Relaxed surfaces of CuC2H6SeCl (P21/c)

Miller indices refer to the conventional cell with roughly a = 7.3 Å, b = 6.9 Å, c = 11.4 Å, beta = 97.7°. A slab's termination, or an adsorbate's site, needn't be the most stable one. Unless it was free, the lattice is the bulk crystal's, which may come from another functional.

A (100) slab (16 C, 8 Cl, 8 Cu, 48 H and 8 Se atoms), relaxed in r2SCAN+rVV10 with the first 36 atoms held:
88
Lattice="6.7122 0 0 0 10.8684 0 0 0 27.6987" pbc="T T F"
Se 1.408 3.665 11.288
Se 1.948 9.099 11.288
Cl 5.831 0.77 12.018
C 2.557 2.236 11.956
Cl 4.238 6.205 12.018
C 0.799 7.67 11.956
H 3.505 2.647 12.29
H 6.563 8.081 12.29
H 2.015 1.737 12.757
H 6.687 4.99 12.836
H 1.341 7.171 12.757
H 3.382 10.424 12.836
C 0.84 4.356 13.024
C 2.517 9.79 13.024
H 1.656 4.923 13.469
H 1.7 10.357 13.469
H 0.569 3.496 13.636
H 2.788 8.931 13.636
H 3.925 4.385 14.063
H 6.144 9.819 14.063
H 5.012 2.959 14.23
H 5.056 8.393 14.23
C 4.196 3.526 14.675
C 5.873 8.96 14.675
H 4.697 0.711 14.942
H 3.331 2.891 14.863
H 5.371 6.145 14.942
H 0.026 8.326 14.863
H 0.149 5.235 15.408
H 3.207 10.669 15.408
C 4.155 0.211 15.743
Cl 0.882 1.677 15.681
C 5.913 5.645 15.743
Cl 2.474 7.111 15.681
Se 4.764 4.217 16.41
Se 5.304 9.651 16.41
H 4.909 2.586 7.151
H 3.667 3.895 7.16
H 5.159 8.02 7.151
H 6.402 9.329 7.16
C 4.08 3.039 7.69
C 5.988 8.473 7.69
H 3.296 2.316 7.906
H 0.06 7.75 7.906
H 4.773 0.263 8.001
H 5.295 5.697 8.001
H 0.009 4.585 8.097
H 3.347 10.019 8.097
C 5.911 5.068 8.639
C 4.157 10.503 8.639
Cl 0.864 1.18 8.685
Cl 2.492 6.614 8.685
Se 4.744 3.706 9.402
Se 5.324 9.141 9.402
H 3.761 0.211 9.472
H 6.307 5.645 9.472
Cu 3.009 5.091 10.329
Cu 0.347 10.525 10.329
Cu 6.352 2.295 10.37
Cu 3.716 7.729 10.37
H 2.71 1.56 11.117
H 0.647 6.994 11.117
H 4.003 0.887 16.582
H 6.066 6.322 16.582
Cu 0.36 0.152 17.329
Cu 2.996 5.587 17.329
Cu 6.365 2.791 17.37
Cu 3.703 8.225 17.37
H 2.951 2.237 18.227
H 0.405 7.671 18.227
Se 1.388 4.175 18.296
Se 1.968 9.609 18.296
Cl 5.848 1.268 19.014
Cl 4.22 6.702 19.014
C 2.555 2.813 19.06
C 0.801 8.247 19.06
H 3.365 3.297 19.602
H 6.703 8.731 19.602
H 1.939 2.184 19.698
H 1.417 7.618 19.698
H 3.416 0.131 19.793
H 6.652 5.565 19.793
C 0.724 4.843 20.009
C 2.632 10.277 20.009
H 0.31 3.987 20.539
H 1.553 5.296 20.548
H 3.046 9.421 20.539
H 1.803 10.73 20.548

A (100) slab (16 C, 8 Cl, 8 Cu, 48 H and 8 Se atoms), relaxed in r2SCAN+rVV10 with the first 36 atoms held:
88
Lattice="6.7122 0 0 0 10.8684 0 0 0 28.0673" pbc="T T F"
C 4.196 3.037 11.363
C 5.873 8.471 11.363
H 4.697 0.221 11.63
H 3.331 2.402 11.551
H 5.371 5.655 11.63
H 0.026 7.836 11.551
H 0.149 4.745 12.096
H 3.207 10.179 12.096
Cl 0.882 1.188 12.369
C 5.913 5.156 12.431
Cl 2.474 6.622 12.369
C 4.155 10.59 12.431
Se 4.764 3.728 13.098
Se 5.304 9.162 13.098
H 4.005 0.398 13.271
H 6.064 5.832 13.271
Cu 3.001 5.092 14.005
Cu 0.355 10.526 14.005
Cu 6.357 2.3 14.063
Cu 3.711 7.734 14.063
H 2.707 1.56 14.797
H 0.649 6.994 14.797
Se 1.408 3.665 14.969
Se 1.948 9.099 14.969
C 2.557 2.236 15.637
C 0.799 7.67 15.637
Cl 5.831 0.77 15.699
Cl 4.238 6.205 15.699
H 3.505 2.647 15.971
H 6.563 8.081 15.971
H 2.015 1.737 16.438
H 1.341 7.171 16.438
H 6.687 4.99 16.517
H 3.382 10.424 16.517
C 0.84 4.356 16.704
C 2.517 9.79 16.704
H 2.822 1.81 7.164
H 0.534 7.245 7.164
C 2.797 2.471 8.027
H 3.612 3.192 7.993
Se 1.117 3.483 7.955
C 0.559 7.905 8.027
H 6.456 8.626 7.993
Se 2.239 8.917 7.955
Cu 6.414 1.799 8.38
Cu 3.654 7.234 8.38
Cl 5.245 0.097 8.675
Cl 4.824 5.531 8.675
H 2.828 1.889 8.944
H 0.528 7.323 8.944
C 1.298 4.352 9.697
H 2.189 4.976 9.659
C 2.058 9.786 9.697
H 1.167 10.41 9.659
H 0.403 4.955 9.82
H 2.953 10.389 9.82
H 1.372 3.593 10.473
H 1.984 9.027 10.473
H 3.932 3.895 10.751
H 6.137 9.329 10.751
H 5.016 2.472 10.919
H 5.052 7.906 10.919
H 1.66 4.92 17.148
H 1.696 10.354 17.148
H 0.575 3.497 17.316
H 2.781 8.931 17.316
H 4.728 3.799 17.594
H 5.34 9.233 17.594
H 3.759 2.437 18.247
H 6.309 7.871 18.247
H 5.545 2.416 18.408
C 4.654 3.04 18.37
H 4.523 7.85 18.408
C 5.414 8.474 18.37
H 3.885 0.069 19.124
H 6.184 5.503 19.124
Cl 1.468 1.861 19.393
Cl 1.888 7.295 19.393
Cu 0.298 0.158 19.687
Cu 3.058 5.593 19.687
C 6.153 4.921 20.04
C 3.915 10.355 20.04
Se 4.473 3.909 20.112
H 0.256 4.2 20.075
Se 5.595 9.344 20.112
H 3.1 9.634 20.075
H 3.89 0.147 20.903
H 6.178 5.582 20.903

A (21-1) slab (32 C, 16 Cl, 16 Cu, 96 H and 16 Se atoms), relaxed in r2SCAN+rVV10 with the first 96 atoms held:
176
Lattice="12.774 0 0 -5.3036 13.1737 0 0 0 29.7034" pbc="T T F"
H 6.126 7.874 11.305
H 8.21 2.448 11.643
Cl 0.026 10.021 11.585
H 10.289 1.296 11.762
H 5.596 0.05 11.879
H 2.371 12.072 11.997
Cl 10.555 4.499 12.056
H 4.455 6.646 12.336
Se 3.692 9.996 12.43
Cl 7.34 11.292 12.381
Se 1.982 6.555 12.482
H 4.954 1.558 12.626
H -2.616 12.278 12.677
C 5.542 0.655 12.783
Cu 1.605 8.851 12.783
C 3.08 11.815 12.782
H 3.928 12.493 12.812
H -1.25 7.581 12.922
H 0.123 0.86 13.133
H -0.836 2.378 13.14
C 6.6 4.321 13.131
Cu 8.365 9.363 13.103
H 2.696 0.832 13.209
H 6.537 0.896 13.156
C 3.801 6.393 13.169
H 5.689 3.748 13.298
H 0.949 2.438 13.374
C 0.038 1.865 13.541
H 7.473 3.808 13.532
H 0.101 5.29 13.516
H 6.515 5.327 13.539
H 3.941 5.354 13.464
C -2.467 12.967 13.504
Cu 5.743 9.997 13.569
H 2.584 11.778 13.75
C 1.095 5.531 13.889
H -2.594 6.867 13.86
C -1.746 7.545 13.89
Cu -0.271 10.509 13.889
H 1.684 4.628 14.046
H 3.95 7.082 13.995
Se -2.358 9.364 14.242
Se -0.648 12.805 14.19
Cl 6.768 8.067 14.291
H -3.121 12.714 14.336
Cl 8.857 1.687 14.616
H -1.037 7.288 14.675
H 1.042 6.136 14.793
H 9.123 4.89 14.91
H 11.201 3.738 15.029
Cl 1.308 9.339 15.087
Cl 3.396 2.959 15.413
H 7.982 11.486 15.367
Se -0.252 1.662 15.461
Se 5.509 11.395 15.514
H 6.215 3.944 15.709
H 8.481 6.398 15.657
Cu 10.435 0.517 15.814
C -0.863 3.481 15.813
H -0.016 4.159 15.843
C 9.069 5.495 15.814
H 2.277 12.421 15.953
Cu 4.421 1.029 16.135
H 3.65 5.699 16.164
H 6.223 5.672 16.24
H 10.064 5.736 16.187
H 2.691 7.218 16.171
C -2.647 9.161 16.162
C 7.328 11.233 16.2
H 9.216 8.588 16.329
H 4.476 7.278 16.406
C 6.364 4.633 16.535
H 3.628 10.13 16.548
H 7.468 10.194 16.495
Cu 1.8 1.663 16.6
C 3.565 6.705 16.573
H -1.774 8.648 16.564
H -2.732 10.167 16.571
H -1.359 3.445 16.781
Cu 8.56 2.175 16.921
C 4.622 10.371 16.92
H 0.933 11.707 16.891
C 1.781 12.385 16.922
H 7.477 11.922 17.026
H 5.211 9.468 17.077
Se 8.183 4.472 17.221
Se 6.473 1.03 17.273
Cl -2.479 12.907 17.322
H 5.709 4.38 17.367
Cl -0.39 6.527 17.648
H 2.49 12.128 17.706
H 4.569 10.976 17.825
H -0.124 9.73 17.942
Cl 10.138 1.005 18.118
H 1.954 8.578 18.06
H 4.039 3.152 18.399
H -0.239 5.304 6.929
H 0.973 4.032 7.262
H 1.468 5.745 7.33
C 0.653 5.044 7.494
Cl 9.343 5.166 8.601
H -1.168 7.081 8.768
H -3.384 8.461 8.818
H 0.95 1.753 9.243
H 0.52 7.572 9.212
Cl 3.784 6.407 9.305
Se 11.23 1.628 9.399
Se 0.194 5.077 9.391
C -0.338 6.95 9.458
H 6.634 7.53 9.614
H -3.79 9.978 9.709
Cu 10.9 3.915 9.758
C -3.296 9.01 9.753
H 7.992 2.741 9.884
C 0.293 1.433 10.049
H -2.256 9.132 10.05
H 4.08 9.166 10.106
H 2.953 10.549 10.11
H 0.468 0.384 10.286
H 6.638 9.22 10.257
H 4.728 10.835 10.277
Cu 4.749 4.755 10.419
H 9.359 0.42 10.517
H -0.661 7.14 10.48
C 6.781 8.166 10.483
C 3.897 10.167 10.493
Cu 2.189 5.123 10.588
H 6.639 2.041 10.842
Cu 9 5.689 10.835
C 10.355 0.677 10.869
H 0.454 2.065 10.917
C 7.5 2.703 10.855
H 5.628 12.949 11.069
Cl 3.287 3.181 11.197
Se 6.909 4.531 11.212
Se 8.602 7.976 11.16
Se 1.563 3.05 18.544
Se 3.256 6.495 18.492
Cl 6.878 7.845 18.506
H -0.767 11.251 18.634
C 2.665 8.323 18.849
H -3.063 8.961 18.786
C -0.191 10.349 18.835
Cu 1.164 5.337 18.868
H 3.525 8.986 18.862
Cu 7.976 5.903 19.115
C 6.268 0.859 19.21
C 3.384 2.86 19.22
H 10.825 3.886 19.223
H 0.806 10.606 19.187
Cu 5.416 6.271 19.284
H 5.437 0.192 19.426
H 3.527 1.806 19.446
H -3.077 10.642 19.417
H 7.212 0.477 19.594
H 6.084 1.86 19.597
H -0.353 1.894 19.654
C -2.903 9.593 19.655
H 2.172 8.285 19.819
Cu -0.736 7.111 19.945
H 1.181 1.048 19.994
C 0.686 2.016 19.951
H 3.531 3.496 20.089
C 10.503 4.076 20.245
Se 9.97 5.95 20.312
Se -1.065 9.398 20.304
Cl 6.381 4.619 20.399
H 9.644 3.454 20.491
H -3.559 9.273 20.461
H 0.774 2.565 20.885
H -1.442 3.945 20.936
Cl 0.822 5.86 21.102
C 9.511 5.982 22.21
H 8.697 5.281 22.374
H 9.191 6.995 22.442
H 10.404 5.722 22.775

A (10-2) slab (24 C, 12 Cl, 12 Cu, 72 H and 12 Se atoms), relaxed in r2SCAN+rVV10 with the first 64 atoms held:
132
Lattice="6.7122 0 0 0 17.1286 0 0 0 28.6151" pbc="T T F"
Cl 0.882 7.755 11.298
Cl 2.474 16.319 11.298
H 5.056 1.115 11.507
H 5.012 9.68 11.507
H 2.788 1.91 11.603
H 0.569 10.475 11.603
H 0.026 0.56 11.817
H 3.331 9.124 11.817
C 2.517 2.907 11.951
C 0.84 11.471 11.951
C 5.873 1.079 12.227
C 4.196 9.644 12.227
H 3.382 3.426 12.361
H 6.687 11.99 12.361
H 6.144 2.075 12.575
H 3.925 10.64 12.575
H 1.7 2.87 12.671
H 1.656 11.435 12.671
Cl 5.831 4.795 12.88
Cl 4.238 13.359 12.88
H 2.707 5.988 13.004
H 0.649 14.552 13.004
Cu 6.357 7.014 13.185
Cu 3.711 15.579 13.185
Se 5.304 0.061 13.793
Se 4.764 8.626 13.793
H 3.207 1.467 14.046
C 2.557 5.692 14.041
H 0.149 10.031 14.046
C 0.799 14.256 14.041
H 2.015 4.75 14.096
H 1.341 13.314 14.096
H 4.697 2.374 14.519
H 5.371 10.938 14.519
C 4.155 1.431 14.574
H 3.505 5.656 14.569
C 5.913 9.996 14.574
H 6.563 14.221 14.569
Se 1.408 7.062 14.822
Se 1.948 15.626 14.822
Cu 0.355 0.109 15.43
Cu 3.001 8.673 15.43
H 4.005 1.136 15.611
H 6.064 9.7 15.611
Cl 0.882 2.328 15.735
Cl 2.474 10.892 15.735
H 5.012 4.253 15.944
H 5.056 12.817 15.944
H 0.569 5.048 16.04
H 2.788 13.612 16.04
H 3.331 3.697 16.254
H 0.026 12.262 16.254
C 0.84 6.044 16.388
C 2.517 14.608 16.388
C 4.196 4.217 16.664
C 5.873 12.781 16.664
H 6.687 6.564 16.798
H 3.382 15.128 16.798
H 3.925 5.213 17.012
H 6.144 13.777 17.012
H 1.656 6.008 17.108
H 1.7 14.572 17.108
Cl 4.238 7.933 17.317
Cl 5.831 16.497 17.317
H 5.111 6.485 7.005
H 4.958 15.05 7.005
H 6.667 5.637 7.245
H 3.401 14.201 7.245
C 5.957 6.342 7.67
C 4.111 14.907 7.67
H 6.432 7.291 7.914
H 3.636 15.856 7.914
Cl 4.281 1.654 8.53
H 0.641 2.894 8.525
Cl 5.788 10.218 8.53
H 2.715 11.458 8.525
Cu 4.055 3.693 9.156
H 3.322 7.118 9.19
Cu 6.014 12.258 9.156
H 0.034 15.682 9.19
H 1.544 1.648 9.435
Se 5.322 5.576 9.354
H 1.812 10.212 9.435
Se 4.746 14.141 9.354
C 0.907 2.527 9.514
C 2.449 11.092 9.514
H 4.775 7.97 9.832
H 5.293 16.534 9.832
C 4.171 7.065 9.868
C 5.897 15.629 9.868
H 0.006 2.349 10.092
H 3.35 10.914 10.092
Se 1.963 3.927 10.377
Se 1.393 12.491 10.377
H 3.833 6.849 10.879
H 6.235 15.413 10.879
Cu 0.343 5.533 11.001
Cu 3.013 14.097 11.001
Cu 6.369 1.59 17.614
Cu 3.699 10.155 17.614
H 2.879 0.274 17.736
H 0.477 8.839 17.736
Se 4.749 3.197 18.238
Se 5.319 11.761 18.238
H 6.707 4.774 18.524
H 3.362 13.338 18.524
C 2.541 0.058 18.747
C 0.815 8.623 18.747
H 1.419 7.718 18.783
H 1.937 16.282 18.783
C 5.805 4.596 19.101
C 4.263 13.16 19.101
H 5.168 5.476 19.18
H 4.9 14.04 19.18
Se 1.39 1.547 19.261
Se 1.966 10.111 19.261
H 3.39 0.006 19.425
H 6.678 8.57 19.425
Cu 2.658 3.43 19.459
Cu 0.698 11.994 19.459
H 6.071 4.229 20.09
Cl 2.432 5.469 20.085
H 3.997 12.793 20.09
Cl 0.925 14.033 20.085
H 3.076 8.396 20.701
H 0.28 16.961 20.701
C 0.755 0.781 20.945
C 2.601 9.345 20.945
H 0.045 1.487 21.37
H 3.311 10.051 21.37
H 1.601 0.638 21.61
H 1.755 9.202 21.61

A (10-1) slab (16 C, 8 Cl, 8 Cu, 48 H and 8 Se atoms), relaxed in r2SCAN+rVV10 with the first 46 atoms held:
88
Lattice="6.7122 0 0 0 12.5147 0 0 0 29.7882" pbc="T T F"
H 3.505 9.314 11.36
H 3.207 5.212 12.356
H 4.697 6.227 12.477
Cu 3.711 2.085 12.62
Se 5.304 3.808 12.618
H 0.649 1.061 12.815
C 4.155 5.365 12.862
C 0.84 10.322 12.923
H 0.569 9.267 12.951
H 5.012 8.489 13.143
H 6.687 10.953 13.122
Cl 4.238 12.417 13.122
Cl 0.882 6.616 13.63
H 3.331 8.08 13.63
H 1.656 10.543 13.609
C 4.196 8.711 13.829
H 3.925 9.766 13.801
C 0.799 1.152 13.89
H 4.005 5.457 13.937
Se 1.948 2.71 14.134
Cu 0.355 4.433 14.132
H 1.341 0.291 14.275
H 6.563 1.306 14.396
H 0.149 9.718 15.392
H 5.371 10.734 15.513
Cu 6.357 6.592 15.656
Se 4.764 8.314 15.654
H 2.707 5.568 15.852
C 5.913 9.872 15.899
H 2.788 1.259 15.987
C 2.517 2.314 15.959
H 5.056 0.481 16.179
H 3.382 2.945 16.158
Cl 5.831 4.409 16.158
H 1.7 2.535 16.645
H 0.026 0.072 16.666
Cl 2.474 11.122 16.666
H 6.144 1.758 16.837
C 5.873 0.703 16.865
C 2.557 5.659 16.926
H 6.064 9.964 16.973
Se 1.408 7.217 17.17
Cu 3.001 8.939 17.168
H 2.015 4.797 17.311
H 3.505 5.813 17.433
H 3.207 1.71 18.428
H 4.95 11.853 7.091
H 3.527 0.29 7.643
H 3.47 11.014 7.634
C 4.101 11.889 7.768
H 6.629 0.822 8.805
H 5.17 1.777 9.292
C 5.831 0.948 9.533
Se 4.742 11.849 9.615
H 2.745 9.057 9.772
Cu 6.076 10.052 10.045
H 5.026 4.171 10.139
Cl 5.811 7.93 10.095
H 6.253 1.077 10.527
H 6.673 3.557 10.54
Cl 2.439 2.103 10.6
C 5.883 4.255 10.805
H 6.263 5.275 10.835
C 2.564 9.148 10.841
Se 1.416 10.71 11.099
Cu 2.981 12.47 11.133
H 2.023 8.276 11.204
H 4.69 2.748 18.584
Se 5.296 0.315 18.689
Cu 3.731 11.069 18.655
C 4.148 1.877 18.948
H 0.449 5.75 18.953
C 0.829 6.769 18.983
H 0.039 7.468 19.249
Cl 4.273 8.921 19.189
H 0.459 9.948 19.261
H 1.686 6.853 19.649
Cu 0.637 0.973 19.743
Cl 0.901 3.095 19.694
H 3.967 1.968 20.016
Se 1.97 11.691 20.173
C 0.881 10.076 20.255
H 1.542 9.248 20.497
H 0.083 10.203 20.983
C 2.611 11.65 22.02
H 3.186 10.734 22.145
H 3.242 0.01 22.155
H 1.763 11.686 22.697
